Relaxed surfaces of Sr2ZnO3 (Immm)

Miller indices refer to the conventional cell with roughly a = 12.8 Å, b = 4.0 Å, c = 3.5 Å. A slab's termination, or an adsorbate's site, needn't be the most stable one. Unless it was free, the lattice is the bulk crystal's, which may come from another functional.

A (100) slab (6 O, 4 Sr and 2 Zn atoms), relaxed in r2SCAN:
12
Lattice="3.4784 0 0 0 3.9771 0 0 0 25.9386" pbc="T T F"
O 0 0 7.727
Sr 1.739 1.989 7.804
Zn 0 0 9.731
O 0 1.989 9.724
Sr 1.739 1.989 11.673
O 0 0 11.769
O 1.739 1.989 14.17
Sr 0 0 14.265
O 1.739 0 16.214
Zn 1.739 1.989 16.207
Sr 0 0 18.135
O 1.739 1.989 18.211

A (011) slab (30 O, 20 Sr and 10 Zn atoms), relaxed in r2SCAN:
60
Lattice="6.9896 0 0 -2.9957 9.7833 0 0 0 28.4913" pbc="T T F"
O 0.587 1.555 8.096
Zn 3.978 9.773 8.924
Sr 2.694 1.604 9.046
Sr -0.909 3.015 9.013
O 3.748 4.357 8.957
O 0.325 5.71 8.96
Sr 1.141 8.126 9.021
Zn 1.944 4.794 9.052
Sr 4.957 6.551 9.071
O 4.976 0.723 9.17
O -1.07 8.898 9.161
O 3.383 8.179 10.034
O 1.424 3.518 10.46
Zn 2.867 6.981 11.537
Sr 5.029 0.402 11.619
Zn 0.834 2.101 11.64
O 5.916 2.886 11.622
O 4.795 6.245 11.584
O 1.003 7.797 11.603
Sr -1.331 8.725 11.625
O 2.738 1.332 11.673
Sr 3.634 3.821 11.651
Sr 0.098 5.273 11.663
O 0.262 0.71 12.915
O 2.336 5.661 12.934
Zn 1.731 4.24 14.246
O -0.126 4.994 14.228
Sr 4.545 5.974 14.238
Sr 0.958 7.437 14.235
O -1.369 8.358 14.222
Zn 3.728 9.132 14.246
O 4.831 0.123 14.269
Sr 2.504 1.044 14.256
Sr 5.907 2.506 14.253
O 3.588 3.486 14.263
O 1.126 2.82 15.557
O 3.2 7.77 15.576
Sr 3.364 3.207 16.828
Sr -0.172 4.659 16.841
O 0.724 7.148 16.818
O 2.459 0.683 16.889
O 5.657 2.236 16.907
O 4.535 5.594 16.87
Zn 2.628 6.38 16.852
Sr -1.567 8.078 16.872
Sr 1.797 9.539 16.867
Zn 0.595 1.5 16.954
O 2.038 4.963 18.031
O 0.079 0.301 18.457
O -1.514 7.757 19.322
O 1.537 9.366 19.33
Sr 5.494 1.929 19.42
Zn 1.518 3.686 19.439
Sr 0.768 6.876 19.445
Sr 2.321 0.354 19.47
O 3.137 2.771 19.531
O -0.286 4.124 19.535
Sr 4.371 5.465 19.478
Zn 3.478 8.491 19.568
O 2.875 6.926 20.395

A (211) slab (30 O, 20 Sr and 10 Zn atoms), relaxed in r2SCAN:
60
Lattice="6.9896 0 0 0.5319 10.5538 0 0 0 27.5356" pbc="T T F"
O 2.22 0.375 7.783
Zn 1.141 10.322 7.956
Sr 2.362 7.412 8.434
Sr 1.938 2.823 8.455
O 2.459 5.197 8.641
O 6.838 9.441 8.726
O 6.745 3.788 9.1
Sr 4.662 10.426 9.322
O 4.508 7.792 9.418
O 4.148 2.396 9.51
Sr 4.64 4.894 9.465
Zn 6.328 7.663 10.001
Zn 6.115 2.286 10.071
O 1.209 7.604 10.595
Sr 1.067 4.913 10.799
O 1.087 2.078 10.856
Sr 1.267 10.161 11.021
O 5.552 0.821 11.371
O 5.845 6.219 11.379
Sr 3.33 2.124 11.829
O 3.4 4.809 11.836
Sr 3.613 7.382 11.808
O 3.599 10.01 11.778
Zn 5.488 9.939 12.546
Zn 5.273 4.692 12.569
Sr 6.909 1.969 13.286
O 7.161 4.575 13.285
Sr 7.162 7.217 13.269
O 7.432 9.808 13.338
O 4.693 3.203 13.768
O 4.959 8.48 13.768
Sr 2.477 4.437 14.25
O 2.485 7.151 14.198
O 2.224 1.831 14.25
Sr 2.756 9.743 14.267
Zn 4.112 1.714 14.967
Zn 4.43 7.02 14.989
O 5.985 1.597 15.7
Sr 6.056 4.282 15.707
Sr 6.305 9.577 15.727
O 6.318 6.949 15.758
O 3.54 0.187 16.156
O 3.834 5.584 16.165
Sr 1.661 6.798 16.514
Sr 1.329 1.492 16.736
O 1.309 4.327 16.679
O 1.72 9.355 16.941
Zn 3.27 4.119 17.465
Zn 3.589 9.296 17.534
O 5.238 4.01 18.026
Sr 4.746 1.511 18.07
O 5.41 9.167 18.117
Sr 5.256 6.533 18.214
O 2.64 2.617 18.435
O 3.08 7.518 18.809
O 6.927 1.209 18.894
Sr 0.458 3.583 19.08
Sr 0.566 9.548 19.101
Zn 1.787 6.637 19.58
O 7.166 6.03 19.753

A (411) slab (36 O, 24 Sr and 12 Zn atoms), relaxed in r2SCAN:
72
Lattice="8.5471 0 0 -2.3962 10.2919 0 0 0 27.612" pbc="T T F"
O 2.006 2.667 7.091
Zn 2.222 0.95 7.712
Sr 4.105 3.312 8.109
O 4.104 0.824 8.182
Sr 3.147 9.318 8.511
Sr 0.424 3.309 8.649
O 3.888 7.099 8.704
O 6.424 3.331 8.872
Sr -0.265 7.832 8.964
O -1.088 10.156 8.96
O 0.301 5.581 9.271
Zn 6.51 1.871 9.925
Zn 5.232 6.924 9.88
O 2.85 3.284 10.314
Sr 3.338 0.732 10.539
Sr 2.334 5.897 10.457
O 1.582 8.513 10.457
O 5.998 0.205 10.586
O 6.749 7.479 10.845
Sr 7.229 4.767 10.939
O 4.733 5.429 11.013
Sr 6.13 9.987 10.962
O -0.487 2.233 11.073
Zn 4.313 3.665 11.68
Zn 3.111 8.824 11.738
O 1.828 0.038 12.519
Sr 1.337 2.705 12.564
O 0.627 5.217 12.569
Sr 0.147 7.752 12.566
O 3.825 2.052 12.739
O 2.604 7.254 12.839
Sr 6.365 1.513 13.034
O 4.614 9.234 12.989
O 5.86 4.019 13.093
Sr 5.121 6.603 13.091
Zn 3.393 0.413 13.792
Zn 2.159 5.582 13.82
O -0.308 1.976 14.519
Sr -1.965 9.683 14.521
Sr -0.813 4.482 14.578
O -1.458 7.053 14.623
O 0.552 9.033 14.773
O 1.727 3.943 14.873
O 4.925 0.778 15.043
Sr 4.215 3.29 15.048
Sr 3.009 8.535 15.046
O 3.724 5.957 15.093
Zn 1.239 2.33 15.932
Zn 0.045 7.463 15.874
O 6.039 3.762 16.539
O 0.819 0.566 16.599
Sr 5.573 6.3 16.65
Sr 6.87 1.228 16.673
O 4.954 8.807 16.767
O -0.446 5.79 17.026
Sr 2.214 5.263 17.073
Sr 3.218 0.098 17.155
O 1.573 7.774 17.155
O 2.702 2.711 17.298
Zn -0.958 4.124 17.687
Zn -2.076 9.363 17.732
O 5.252 0.414 18.341
Sr 3.421 8.455 18.648
O 7.675 2.664 18.74
O 4.243 6.131 18.652
O -0.732 9.188 18.908
Sr 5.128 2.686 18.963
Sr 0.009 6.968 19.101
O 1.448 5.171 19.43
Sr 1.447 2.683 19.503
Zn 3.33 5.045 19.9
O 3.546 3.328 20.521
